Relaxed structures from a DFT study of the intrinsic stacking fault on (111) in a random fcc Cu0.833Ga0.167 alloy

They can include metastable forms and reference structures, such as a clean host or a free molecule. Learned potentials proposed many of the starting structures, and made any amorphous part.

The alloy (Cu60Ga12), relaxed in r2SCAN:
72
Lattice="7.705 -4.4485 0 0 8.897 0 -1.2842 0.7414 12.5728" pbc="T T T"
Ga 3.763 -0.705 0.981
Cu 1.325 3.681 1.045
Cu 6.431 -0.747 1.075
Cu 0.02 1.479 1.075
Cu 2.534 1.503 1.063
Cu 5.113 1.471 1.107
Cu 3.859 3.677 1.078
Cu 6.438 3.675 1.115
Cu 0.043 5.918 1.087
Cu 2.6 5.904 1.084
Ga 5.193 5.857 1.062
Cu 1.256 8.157 1.095
Ga 0.131 4.407 3.114
Cu 6.448 -2.235 3.181
Cu 0.01 -0.003 3.176
Cu 2.535 0.008 3.169
Ga 5.074 0 3.182
Cu 1.308 2.195 3.177
Cu 6.431 2.227 3.171
Cu 3.831 2.257 3.156
Cu 2.616 4.455 3.174
Cu 5.153 4.456 3.173
Cu 1.299 6.691 3.17
Cu 3.855 6.67 3.165
Cu 2.549 -1.467 5.238
Cu 1.265 0.749 5.244
Cu 3.818 0.776 5.245
Cu 6.432 -3.675 5.255
Cu 5.145 -1.462 5.262
Ga 6.495 0.783 5.32
Cu 0.03 2.953 5.277
Cu 2.548 2.98 5.269
Ga 5.082 3.072 5.275
Cu 1.319 5.218 5.264
Cu 3.835 5.25 5.255
Cu 0.012 7.449 5.272
Cu 5.128 -2.941 7.321
Ga 3.757 -0.755 7.34
Cu 0.014 1.453 7.347
Cu 2.515 1.482 7.319
Cu 2.545 5.922 7.347
Cu 1.238 8.147 7.35
Cu 5.124 1.471 7.353
Cu 1.316 3.718 7.361
Cu 3.829 3.728 7.364
Cu 6.426 3.716 7.358
Cu 0.012 5.947 7.411
Ga 6.507 -0.801 7.451
Cu 0.012 -0.002 9.429
Cu 1.258 2.228 9.446
Ga 3.76 2.157 9.404
Cu 2.545 4.466 9.447
Ga 5.158 4.55 9.402
Cu 1.28 6.657 9.444
Cu 3.837 -2.212 9.46
Cu 6.454 -2.223 9.502
Cu 2.532 -0.033 9.452
Cu 5.142 -0.021 9.46
Cu 6.385 2.237 9.471
Cu 0.012 4.463 9.488
Cu 5.161 -1.482 11.544
Cu 3.843 0.718 11.534
Cu 1.241 0.761 11.509
Cu -0.007 2.968 11.545
Cu 1.31 5.16 11.548
Cu 3.86 5.173 11.537
Ga 0.083 7.389 11.546
Cu 2.613 7.383 11.52
Cu 6.432 0.721 11.56
Cu 2.526 2.955 11.55
Cu 6.425 5.178 11.565
Ga 5.084 2.932 11.663

The alloy (Cu60Ga12), relaxed in r2SCAN:
72
Lattice="7.705 -4.4485 0 0 8.897 0 0 -1.4828 12.5879" pbc="T T T"
Ga 6.452 -3.811 1.005
Ga 5.048 -1.396 0.987
Cu 1.301 0.725 1.033
Cu 2.575 2.99 1.028
Cu 2.555 -1.485 1.079
Cu 7.694 -1.489 1.094
Cu 6.424 0.729 1.103
Cu 3.823 0.787 1.054
Cu 5.101 2.957 1.087
Cu 1.299 5.167 1.085
Cu 3.861 5.192 1.052
Cu 0.041 7.37 1.087
Cu 5.109 0.025 3.15
Ga 1.416 2.2 3.105
Cu 3.815 -2.217 3.168
Ga 6.344 -2.227 3.215
Cu 0.017 -0.014 3.158
Cu 2.567 -0.028 3.172
Cu 3.903 2.235 3.168
Cu 6.437 2.231 3.153
Cu 5.147 4.437 3.168
Cu 0.019 4.451 3.179
Cu 2.6 4.466 3.153
Cu 1.288 6.658 3.166
Cu 2.549 -1.484 5.247
Cu 3.84 5.196 5.238
Cu 0.013 7.439 5.244
Cu 6.436 -3.704 5.265
Cu 5.1 -1.449 5.259
Cu 1.309 0.725 5.264
Cu 3.829 0.748 5.26
Ga 6.373 0.843 5.268
Ga 0.085 3.003 5.336
Cu 2.612 2.987 5.261
Cu 5.125 3.018 5.256
Cu 1.305 5.218 5.269
Ga 5.047 -2.976 7.333
Cu 1.297 -0.771 7.343
Cu 3.798 -0.741 7.317
Cu 5.117 1.499 7.349
Cu 6.418 3.73 7.325
Cu 2.528 5.919 7.345
Cu 6.413 -0.75 7.355
Cu 2.6 1.488 7.357
Cu 1.303 3.721 7.415
Cu 3.834 3.695 7.353
Cu 0.011 5.937 7.358
Ga 0.09 1.422 7.456
Cu 3.817 -2.253 9.443
Ga 5.046 -0.054 9.39
Cu 3.826 2.241 9.445
Ga 6.438 2.324 9.39
Cu 2.561 4.435 9.446
Cu 1.306 6.671 9.426
Cu 6.431 -2.25 9.461
Cu 0.034 0.003 9.516
Cu 2.54 -0.002 9.457
Cu 7.67 0.007 9.474
Cu 1.298 2.233 9.5
Cu 5.119 4.468 9.47
Cu 2.568 -1.471 11.54
Cu 5.13 -1.493 11.499
Cu 3.807 0.737 11.547
Cu 5.121 2.951 11.523
Cu 3.876 5.177 11.514
Cu 0.033 7.387 11.528
Cu 6.437 -3.707 11.565
Cu 1.287 0.745 11.566
Cu 0.018 2.936 11.573
Cu 2.591 2.945 11.551
Ga 1.377 5.163 11.556
Ga 6.365 0.697 11.659

The alloy (Cu60Ga12), relaxed in r2SCAN:
72
Lattice="7.705 -4.4485 0 0 8.897 0 1.2842 0.7414 12.5744" pbc="T T T"
Ga 5.047 -1.444 1.004
Cu 2.588 2.957 1.027
Cu 3.867 5.18 1.048
Cu 7.698 -1.482 1.055
Cu 1.295 0.748 1.066
Cu 6.407 0.714 1.113
Cu 3.819 0.767 1.054
Cu 5.112 2.949 1.086
Cu 7.739 2.928 1.088
Ga 6.466 5.121 1.071
Cu 1.309 5.173 1.069
Cu 2.546 7.42 1.077
Cu 7.713 1.502 3.149
Ga 1.377 3.645 3.089
Cu 2.587 5.944 3.141
Cu 7.715 -2.963 3.183
Cu 3.82 -0.737 3.162
Ga 6.369 -0.714 3.245
Cu 2.591 1.456 3.152
Cu 5.123 1.508 3.17
Cu 3.886 3.71 3.154
Cu 6.411 3.707 3.165
Cu 5.13 5.932 3.152
Cu 1.293 8.169 3.158
Cu 3.847 0.742 5.248
Ga 1.355 5.228 5.241
Cu 5.116 -1.483 5.26
Cu 7.734 -1.461 5.268
Cu 1.307 0.756 5.26
Cu 6.414 0.794 5.266
Cu 2.597 2.945 5.259
Cu 5.109 2.988 5.264
Ga 7.664 3.068 5.261
Cu 3.881 5.207 5.254
Cu 6.4 5.236 5.255
Cu 2.589 7.435 5.26
Cu 7.7 -2.94 7.321
Ga 6.325 -0.751 7.344
Cu 5.087 1.488 7.317
Cu 7.714 1.469 7.341
Cu 6.404 3.723 7.349
Cu 1.297 8.161 7.349
Cu 3.809 -0.75 7.35
Cu 2.585 1.458 7.352
Ga 1.373 3.653 7.432
Cu 3.882 3.715 7.358
Cu 2.58 5.941 7.379
Cu 5.116 5.917 7.353
Cu 2.588 -0.001 9.426
Cu 5.093 -0.029 9.446
Ga 6.336 2.16 9.386
Cu 5.116 4.459 9.441
Ga 7.728 4.554 9.383
Cu 3.838 6.65 9.432
Cu 6.4 -2.21 9.465
Cu 7.712 -0.021 9.453
Cu 1.316 2.232 9.508
Cu 3.829 2.221 9.458
Cu 2.581 4.46 9.483
Cu 1.252 6.682 9.459
Cu 5.153 -1.499 11.499
Cu 7.719 -1.487 11.545
Cu 1.308 0.722 11.541
Cu 6.41 0.721 11.509
Cu 3.839 0.756 11.544
Cu 5.105 2.956 11.543
Cu 3.883 5.162 11.545
Cu 6.421 5.173 11.53
Ga 2.657 7.392 11.543
Cu 2.575 2.97 11.551
Cu 1.304 5.169 11.554
Ga 7.658 2.916 11.652

The alloy (Cu60Ga12), relaxed in r2SCAN:
72
Lattice="7.705 -4.4485 0 0 8.897 0 -1.2842 0.7414 12.5827" pbc="T T T"
Ga 5.041 -1.451 0.972
Cu 3.819 0.763 1.047
Cu 2.597 2.95 1.015
Cu 1.301 0.74 1.062
Cu 6.411 0.71 1.099
Cu 5.116 2.945 1.087
Cu 0.007 2.962 1.059
Ga 6.472 5.118 1.06
Cu 1.317 5.172 1.055
Cu 3.873 5.176 1.051
Cu 0.036 7.368 1.093
Cu 2.549 7.414 1.076
Cu 2.601 1.457 3.142
Ga 1.428 3.668 3.086
Cu 0.016 5.93 3.148
Cu 5.146 -2.97 3.155
Cu 1.304 -0.74 3.16
Cu 3.827 -0.735 3.153
Ga 6.367 -0.747 3.188
Cu 0.031 1.473 3.17
Cu 5.126 1.504 3.154
Cu 3.908 3.717 3.155
Cu 6.447 3.712 3.158
Cu 2.584 5.948 3.15
Cu 2.555 0.017 5.221
Cu 0.013 0.053 5.249
Cu 1.324 2.224 5.242
Cu 2.629 4.458 5.25
Cu 5.139 4.508 5.246
Cu 1.285 6.716 5.249
Cu 3.836 6.68 5.221
Cu 6.436 -2.205 5.261
Cu 5.128 0.008 5.265
Cu 3.853 2.23 5.251
Ga 6.386 2.33 5.259
Ga 0.121 4.47 5.317
Cu 5.114 -2.944 7.308
Ga 3.734 -0.758 7.324
Cu 2.518 1.481 7.314
Cu 5.121 1.467 7.349
Cu 3.845 3.71 7.331
Cu 2.54 5.913 7.343
Ga 6.445 -0.776 7.447
Cu -0.005 1.474 7.353
Cu 1.317 3.705 7.376
Cu 6.415 3.726 7.353
Cu -0.018 5.958 7.388
Cu 1.229 8.163 7.352
Cu 0.011 0 9.434
Cu 2.523 -0.026 9.448
Ga 3.757 2.172 9.379
Cu 2.545 4.464 9.448
Ga 5.145 4.551 9.385
Cu 1.264 6.652 9.431
Cu 3.825 6.688 9.447
Cu 6.441 -2.213 9.503
Cu 5.13 -0.016 9.476
Cu 1.246 2.222 9.457
Cu 6.382 2.237 9.471
Cu 0.003 4.459 9.479
Cu 5.146 -1.488 11.548
Cu 3.839 0.73 11.515
Cu 1.271 0.755 11.542
Cu 2.536 2.955 11.536
Cu 1.311 5.16 11.543
Cu 3.849 5.178 11.53
Cu 6.443 5.172 11.538
Ga 0.089 7.394 11.547
Cu 2.58 7.392 11.489
Cu 6.442 0.719 11.56
Cu 0.001 2.967 11.553
Ga 5.087 2.921 11.653

The alloy (Cu60Ga12), relaxed in r2SCAN:
72
Lattice="7.705 -4.4485 0 0 8.897 0 0 -1.4828 12.5836" pbc="T T T"
Ga 6.47 -3.774 1.045
Ga 5.033 -1.453 0.972
Cu 3.813 0.768 1.048
Cu 2.585 2.952 1.024
Cu 1.311 5.173 1.048
Cu 3.871 5.173 1.036
Cu 2.544 -1.483 1.071
Cu 1.299 0.739 1.057
Cu 6.408 0.716 1.102
Cu 5.106 2.949 1.088
Cu 0.001 2.97 1.058
Cu 0.037 7.372 1.093
Cu 5.139 -2.976 3.143
Ga 1.405 3.67 3.096
Cu 2.577 5.946 3.136
Cu 1.302 -0.744 3.159
Cu 3.823 -0.726 3.153
Ga 6.355 -0.745 3.185
Cu 0.029 1.467 3.162
Cu 2.592 1.458 3.157
Cu 5.118 1.513 3.154
Cu 3.889 3.723 3.15
Cu 6.437 3.712 3.152
Cu 0.011 5.934 3.152
Cu 3.818 -2.22 5.195
Cu 6.44 -2.228 5.238
Cu 0.018 0.032 5.236
Cu 2.559 0.01 5.233
Cu 3.836 2.237 5.246
Cu 2.597 4.471 5.245
Cu 5.119 4.503 5.235
Cu 1.292 6.708 5.246
Cu 5.11 0.033 5.255
Cu 1.314 2.21 5.258
Ga 6.374 2.33 5.269
Ga 0.066 4.491 5.33
Cu 6.419 -3.709 7.34
Ga 5.045 -1.552 7.253
Cu 2.528 -1.488 7.323
Cu 1.307 0.714 7.341
Cu 3.824 0.751 7.329
Cu 2.6 2.955 7.345
Cu 5.106 3.001 7.335
Cu 3.818 5.165 7.335
Cu 0.017 7.451 7.336
Cu 6.399 0.749 7.382
Ga 0.088 2.9 7.439
Cu 1.296 5.201 7.385
Cu 3.824 -2.259 9.424
Ga 5.03 -0.03 9.441
Cu 3.839 2.233 9.438
Ga 6.448 2.339 9.387
Cu 2.573 4.425 9.431
Cu 5.122 4.467 9.438
Cu 1.304 6.687 9.425
Cu 6.405 -2.237 9.455
Cu 0.022 0.043 9.462
Cu 2.526 0.006 9.456
Cu 7.679 0.019 9.483
Cu 1.303 2.217 9.489
Cu 6.434 -3.715 11.541
Cu 2.567 -1.472 11.538
Cu 5.126 -1.502 11.518
Cu 3.812 0.738 11.548
Cu 2.594 2.934 11.547
Cu 5.14 2.948 11.518
Ga 1.384 5.17 11.532
Cu 3.874 5.164 11.49
Cu 0.029 7.403 11.526
Cu 1.282 0.738 11.56
Cu 0.017 2.94 11.554
Ga 6.378 0.698 11.669

The alloy (Cu60Ga12), relaxed in r2SCAN:
72
Lattice="7.705 -4.4485 0 0 8.897 0 1.2842 0.7414 12.571" pbc="T T T"
Ga 5.039 -1.457 0.975
Cu 2.596 2.945 1.024
Cu 3.865 5.171 1.048
Cu 7.708 -1.491 1.06
Cu 1.303 0.737 1.069
Cu 6.41 0.721 1.091
Cu 3.821 0.765 1.05
Cu 5.12 2.945 1.071
Cu 7.734 2.912 1.089
Ga 6.474 5.121 1.059
Cu 1.309 5.166 1.05
Cu 2.547 7.415 1.075
Cu 5.119 1.516 3.142
Ga 1.408 3.673 3.089
Cu 3.895 3.722 3.149
Cu 6.439 3.712 3.149
Cu 5.138 5.929 3.15
Cu 2.581 5.953 3.139
Cu 7.732 -2.976 3.177
Cu 3.819 -0.729 3.159
Ga 6.355 -0.741 3.176
Cu 2.592 1.457 3.157
Cu 7.722 1.484 3.153
Cu 1.297 8.154 3.158
Cu 2.552 0.011 5.237
Cu 5.103 0.036 5.243
Cu 3.833 2.239 5.247
Cu 2.606 4.477 5.239
Cu 5.122 4.505 5.234
Cu 7.719 4.48 5.237
Cu 3.832 6.685 5.224
Cu 6.424 -2.205 5.255
Ga 7.78 0.036 5.306
Cu 1.314 2.214 5.264
Ga 6.374 2.329 5.256
Cu 1.3 6.711 5.251
Ga 5.039 -1.489 7.331
Cu 1.298 0.709 7.339
Cu 6.413 0.737 7.34
Cu 3.808 0.756 7.319
Cu 2.6 2.975 7.342
Cu 5.111 2.978 7.335
Cu 7.715 2.976 7.34
Cu 3.831 5.178 7.33
Cu 6.414 5.213 7.3
Cu 2.519 7.407 7.333
Ga 7.792 -1.544 7.434
Cu 1.308 5.204 7.38
Cu 3.807 -0.754 9.416
Cu 6.429 -0.749 9.438
Ga 5.075 1.431 9.431
Cu 2.537 1.487 9.439
Cu 7.693 1.486 9.431
Cu 3.825 3.713 9.433
Ga 6.408 3.802 9.358
Cu 2.562 5.916 9.435
Cu 5.112 5.945 9.437
Cu 1.276 8.145 9.441
Cu 7.723 -2.958 9.486
Cu 1.299 3.726 9.477
Cu 5.151 -1.507 11.481
Cu 7.721 -1.499 11.533
Cu 1.314 0.72 11.541
Cu 6.425 0.722 11.512
Cu 3.853 0.754 11.543
Cu 2.565 2.958 11.543
Cu 5.115 2.965 11.516
Cu 1.288 5.166 11.543
Cu 3.857 5.156 11.54
Cu 6.415 5.177 11.525
Ga 2.656 7.394 11.536
Ga 7.672 2.922 11.59

The alloy (Cu60Ga12), relaxed in r2SCAN:
72
Lattice="7.704 -4.4479 0 0 8.8958 0 -1.284 0.7413 12.5731" pbc="T T T"
Ga 5.249 -2.973 1.02
Ga 2.506 5.896 0.976
Cu 3.859 -0.758 1.068
Cu 1.296 -0.744 1.098
Cu 6.435 -0.717 1.06
Cu 0.067 1.498 1.105
Cu 2.605 1.466 1.091
Cu 5.127 1.477 1.071
Cu 1.294 3.691 1.087
Cu 3.864 3.697 1.057
Cu 6.411 3.683 1.09
Cu -0.043 5.924 1.084
Cu 5.112 0.029 3.125
Cu 3.816 2.259 3.144
Cu 6.455 -2.208 3.172
Cu -0.008 0.041 3.178
Cu 2.559 0.045 3.177
Cu 1.294 2.237 3.178
Cu 6.351 2.238 3.164
Cu -0.009 4.428 3.158
Cu 2.544 4.483 3.159
Cu 5.137 4.475 3.153
Ga 1.16 6.717 3.221
Ga 3.905 -2.167 3.263
Ga 6.388 0.644 5.205
Cu 2.521 2.967 5.243
Ga 5.075 3.042 5.242
Cu 6.427 -3.681 5.274
Cu 5.135 -1.487 5.308
Cu 2.532 -1.443 5.275
Cu 1.271 0.748 5.271
Cu 3.814 0.76 5.262
Cu 0.015 2.924 5.261
Cu 1.256 5.177 5.286
Cu 3.83 5.207 5.268
Cu -0.048 7.443 5.293
Cu 2.539 1.474 7.349
Cu 5.106 1.475 7.333
Cu 3.817 3.661 7.332
Ga 2.643 5.94 7.35
Cu 5.174 -2.958 7.355
Cu 6.433 -0.766 7.367
Cu 1.273 -0.715 7.362
Cu 3.841 -0.725 7.352
Cu 0.012 1.487 7.359
Cu 1.284 3.686 7.371
Cu 6.42 3.732 7.368
Ga -0.025 5.96 7.419
Cu 2.55 0.002 9.449
Cu 1.299 2.213 9.435
Cu 3.829 2.197 9.438
Cu 2.567 4.424 9.448
Ga 5.104 4.395 9.4
Cu 6.442 -2.261 9.454
Cu 3.851 -2.223 9.466
Cu 0.023 -0.013 9.455
Ga 5.122 -0.015 9.455
Cu 6.422 2.206 9.465
Cu 0.007 4.429 9.455
Cu 1.31 6.675 9.468
Cu 2.604 -1.481 11.537
Cu 5.186 -1.475 11.543
Cu 1.321 0.728 11.542
Cu 2.604 2.941 11.548
Cu 1.321 5.193 11.496
Cu 3.864 5.163 11.515
Cu 0.015 7.4 11.522
Cu 3.859 0.738 11.551
Cu 6.44 0.761 11.555
Cu 5.128 2.93 11.562
Ga 0.083 3.012 11.559
Ga 6.449 5.125 11.617

The alloy (Cu60Ga12), relaxed in r2SCAN:
72
Lattice="7.704 -4.4479 0 0 8.8958 0 0 -1.4826 12.578" pbc="T T T"
Cu 5.133 -1.438 1.044
Ga 3.778 5.249 0.962
Ga 6.498 -3.652 1.081
Cu 2.573 -1.443 1.051
Cu 7.699 -1.433 1.087
Cu 1.344 0.748 1.077
Cu 3.865 0.769 1.066
Cu 6.397 0.763 1.057
Cu 2.573 2.984 1.088
Cu 5.131 2.996 1.082
Cu 1.237 5.213 1.078
Cu 0.011 7.398 1.061
Cu 3.834 -2.234 3.146
Cu 6.394 -2.221 3.143
Cu 5.095 -0.008 3.139
Cu 6.414 2.213 3.147
Cu 0.042 -0.013 3.162
Cu 2.577 -0.019 3.163
Cu 7.633 0.013 3.158
Cu 1.29 2.19 3.151
Cu 3.837 2.209 3.179
Ga 2.446 4.424 3.22
Cu 1.269 6.693 3.172
Ga 5.189 4.406 3.277
Ga 7.677 -1.596 5.192
Ga 6.354 0.794 5.247
Cu 6.419 -3.733 5.296
Cu 2.556 -1.495 5.259
Cu 5.087 -1.495 5.252
Cu 1.3 0.683 5.256
Cu 3.805 0.714 5.252
Cu 2.543 2.929 5.305
Cu 5.113 2.948 5.299
Cu 1.236 5.204 5.28
Cu 3.821 5.203 5.254
Cu 0.004 7.421 5.269
Cu 5.131 -2.962 7.346
Cu 3.823 -0.761 7.345
Cu 6.385 -0.76 7.321
Cu 1.299 -0.742 7.35
Cu 5.097 1.428 7.349
Cu 2.564 5.945 7.333
Cu 0.019 1.456 7.361
Cu 2.571 1.456 7.375
Cu 7.7 1.499 7.36
Ga 1.25 3.736 7.412
Ga 3.931 3.714 7.36
Cu 6.466 3.712 7.359
Cu 3.834 -2.21 9.433
Ga 6.404 -2.232 9.45
Cu 2.588 0.003 9.436
Cu 5.111 -0.019 9.443
Ga 6.391 2.176 9.393
Cu 1.323 6.654 9.42
Cu 0.031 -0.021 9.455
Cu 1.296 2.216 9.463
Cu 3.855 2.215 9.474
Cu 0.001 4.431 9.465
Cu 2.589 4.457 9.459
Cu 5.142 4.454 9.476
Cu 2.622 -1.471 11.53
Cu 5.141 -1.463 11.547
Cu 2.592 3.004 11.51
Cu 5.178 2.981 11.544
Cu 1.322 5.164 11.538
Cu 3.872 5.238 11.501
Ga 0.095 7.333 11.531
Cu 6.451 -3.672 11.555
Cu 3.896 0.749 11.558
Cu 6.417 0.724 11.554
Ga 1.364 0.825 11.573
Cu 0.005 3.002 11.566

The alloy (Cu60Ga12), relaxed in r2SCAN:
72
Lattice="7.704 -4.4479 0 0 8.8958 0 1.284 0.7413 12.5777" pbc="T T T"
Ga 3.794 5.145 0.941
Cu 2.578 7.434 1.039
Cu 5.15 -1.491 1.078
Cu 7.715 -1.448 1.075
Cu 3.874 0.728 1.063
Cu 6.407 0.734 1.059
Cu 1.344 0.754 1.076
Cu 2.582 2.943 1.079
Cu 5.136 2.94 1.066
Cu 7.705 2.937 1.06
Cu 1.25 5.192 1.062
Ga 6.501 5.183 1.09
Cu 5.106 1.499 3.146
Cu 7.641 1.48 3.142
Cu 6.409 3.704 3.15
Cu 1.285 8.19 3.136
Cu 7.753 -2.947 3.167
Cu 3.845 -0.702 3.165
Cu 6.411 -0.701 3.167
Cu 2.586 1.499 3.157
Cu 1.27 3.689 3.152
Cu 3.839 3.735 3.154
Ga 2.483 5.989 3.152
Ga 5.19 5.988 3.282
Cu 5.07 2.975 5.239
Ga 7.642 3.04 5.236
Cu 7.661 -1.517 5.268
Cu 5.115 -1.416 5.283
Cu 1.29 0.758 5.252
Cu 3.83 0.756 5.262
Cu 6.356 0.77 5.261
Cu 2.555 2.927 5.261
Ga 1.184 5.058 5.277
Cu 3.791 5.205 5.272
Cu 6.404 5.205 5.274
Cu 2.538 7.444 5.257
Cu 7.745 -2.962 7.343
Cu 3.853 -0.714 7.345
Cu 7.663 1.485 7.348
Cu 6.375 3.662 7.329
Ga 5.216 5.943 7.346
Cu 1.292 8.175 7.341
Cu 6.413 -0.719 7.361
Cu 2.578 1.487 7.355
Cu 5.103 1.48 7.35
Cu 1.286 3.667 7.386
Cu 3.846 3.696 7.355
Ga 2.541 5.964 7.402
Cu 2.61 -0.023 9.418
Cu 3.869 2.224 9.424
Cu 6.396 2.195 9.449
Cu 2.582 4.433 9.446
Ga 7.674 4.388 9.368
Cu 6.425 -2.222 9.47
Cu 5.119 0.008 9.456
Ga 7.691 -0.014 9.467
Cu 1.301 2.19 9.459
Cu 5.139 4.426 9.455
Cu 1.298 6.653 9.464
Cu 3.884 6.675 9.454
Cu 5.16 -1.467 11.526
Ga 1.379 0.645 11.522
Cu 3.905 0.74 11.536
Cu 7.706 2.926 11.55
Ga 2.647 3.032 11.55
Cu 3.871 5.207 11.486
Cu 6.467 5.173 11.512
Cu 2.608 7.377 11.538
Cu 7.735 -1.483 11.573
Cu 6.429 0.729 11.569
Cu 5.18 2.948 11.551
Cu 1.292 5.208 11.562

The alloy (Cu60Ga12), relaxed in r2SCAN:
72
Lattice="7.704 -4.4479 0 0 8.8958 0 -1.284 0.7413 12.5841" pbc="T T T"
Cu 5.149 -1.494 1.046
Ga 3.781 5.157 0.956
Ga 6.5 -3.704 1.072
Cu 2.574 -1.473 1.052
Cu 1.344 0.736 1.076
Cu 3.872 0.72 1.056
Cu 6.41 0.737 1.054
Cu 2.587 2.933 1.069
Cu 5.132 2.947 1.054
Cu 0.016 2.997 1.063
Cu 1.247 5.193 1.069
Cu 0.001 7.39 1.066
Cu 3.836 -0.708 3.142
Cu 6.398 -0.717 3.125
Cu 2.571 1.487 3.147
Cu 5.084 1.5 3.112
Cu 1.276 3.682 3.133
Cu 3.826 3.738 3.149
Cu 6.412 3.734 3.134
Cu -0.077 5.938 3.145
Cu 1.271 -0.714 3.163
Cu 0.041 1.495 3.158
Ga 2.437 5.976 3.216
Ga 5.17 -2.906 3.276
Cu 2.555 0.008 5.243
Cu 5.112 0.006 5.243
Cu 1.305 2.19 5.249
Cu 3.805 2.213 5.228
Ga 6.315 2.303 5.184
Ga 0.002 4.346 5.211
Cu 3.818 -2.186 5.272
Cu 6.428 -2.232 5.294
Cu -0.001 0.026 5.253
Cu 2.557 4.428 5.251
Cu 5.103 4.477 5.276
Cu 1.211 6.68 5.304
Cu 5.175 -2.948 7.336
Cu 3.856 -0.709 7.343
Cu 2.552 1.479 7.346
Cu 5.096 1.499 7.33
Cu 3.815 3.672 7.322
Cu 6.426 3.727 7.33
Ga 2.649 5.935 7.349
Cu 1.306 -0.721 7.351
Cu 6.419 -0.748 7.359
Cu 0.017 1.48 7.363
Cu 1.275 3.695 7.36
Ga -0.05 5.96 7.454
Cu 1.301 2.215 9.43
Cu 3.832 2.2 9.449
Ga 5.103 4.401 9.361
Cu 0.045 8.867 9.422
Cu 6.439 -2.252 9.454
Cu 3.856 -2.219 9.459
Cu 2.556 0.012 9.456
Ga 5.118 -0.013 9.45
Cu 6.422 2.217 9.488
Cu 0.007 4.426 9.455
Cu 2.563 4.43 9.457
Cu 1.314 6.675 9.469
Cu 2.59 -1.466 11.522
Cu 1.337 0.736 11.542
Cu 2.613 2.946 11.543
Ga 0.078 3.028 11.55
Ga 6.516 5.09 11.513
Cu 1.299 5.205 11.5
Cu 3.889 5.183 11.515
Cu 5.167 -1.48 11.558
Cu 3.865 0.734 11.566
Cu 6.427 0.758 11.563
Cu 5.137 2.934 11.559
Cu 0.041 7.377 11.555

The alloy (Cu60Ga12), relaxed in r2SCAN:
72
Lattice="7.704 -4.4479 0 0 8.8958 0 0 -1.4826 12.5751" pbc="T T T"
Cu 5.142 -1.492 1.038
Cu 6.406 0.744 1.048
Ga 3.78 5.153 0.958
Ga 6.495 -3.701 1.077
Cu 2.569 -1.474 1.055
Cu 1.343 0.741 1.077
Cu 3.876 0.722 1.06
Cu 2.584 2.932 1.076
Cu 5.135 2.948 1.058
Cu 7.699 2.944 1.061
Cu 0.014 2.999 1.063
Cu 1.246 5.195 1.071
Cu 3.837 -0.696 3.148
Cu 6.393 -0.71 3.107
Cu 5.092 1.519 3.124
Cu 7.627 1.498 3.141
Cu 1.276 3.687 3.14
Cu 1.273 -0.71 3.157
Cu 0.04 1.497 3.158
Cu 2.575 1.495 3.156
Cu 3.819 3.745 3.158
Cu 6.413 3.727 3.153
Ga 2.44 5.977 3.219
Ga 5.173 -2.893 3.269
Ga 7.675 -0.102 5.181
Cu 2.557 0.007 5.241
Cu 5.095 0.014 5.229
Cu 1.306 2.182 5.246
Cu 3.814 2.228 5.231
Ga 6.354 2.297 5.247
Cu 3.813 -2.184 5.27
Cu 6.428 -2.237 5.29
Cu 0.011 0.024 5.254
Cu 2.541 4.435 5.277
Cu 5.117 4.47 5.258
Cu 1.225 6.703 5.294
Cu 2.56 -1.46 7.344
Cu 5.125 -1.47 7.33
Cu 1.3 0.733 7.339
Cu 3.836 0.731 7.33
Cu 6.395 0.706 7.301
Cu 0.012 2.939 7.342
Cu 5.116 2.949 7.332
Ga 3.925 5.187 7.346
Cu 6.466 -3.718 7.354
Cu 2.577 2.935 7.35
Ga 1.256 5.189 7.399
Cu 0.004 7.441 7.371
Ga 6.422 -2.224 9.446
Cu 2.585 -0.003 9.423
Cu 5.114 -0.023 9.437
Cu 1.301 2.221 9.421
Cu 3.836 2.207 9.447
Ga 6.367 2.178 9.368
Cu 0.009 4.423 9.45
Cu 2.585 4.439 9.45
Cu 1.321 6.665 9.443
Cu 3.847 -2.217 9.454
Cu 0.022 -0.018 9.454
Cu 5.137 4.433 9.456
Cu 6.448 -3.703 11.543
Cu 2.623 -1.486 11.543
Cu 3.896 0.727 11.542
Cu 6.421 0.706 11.533
Ga 1.363 0.809 11.538
Cu 2.58 2.982 11.495
Cu 5.172 2.955 11.523
Cu 1.32 5.155 11.541
Cu 3.864 5.201 11.517
Ga 0.088 7.32 11.512
Cu 5.148 -1.491 11.554
Cu 0.008 2.987 11.556
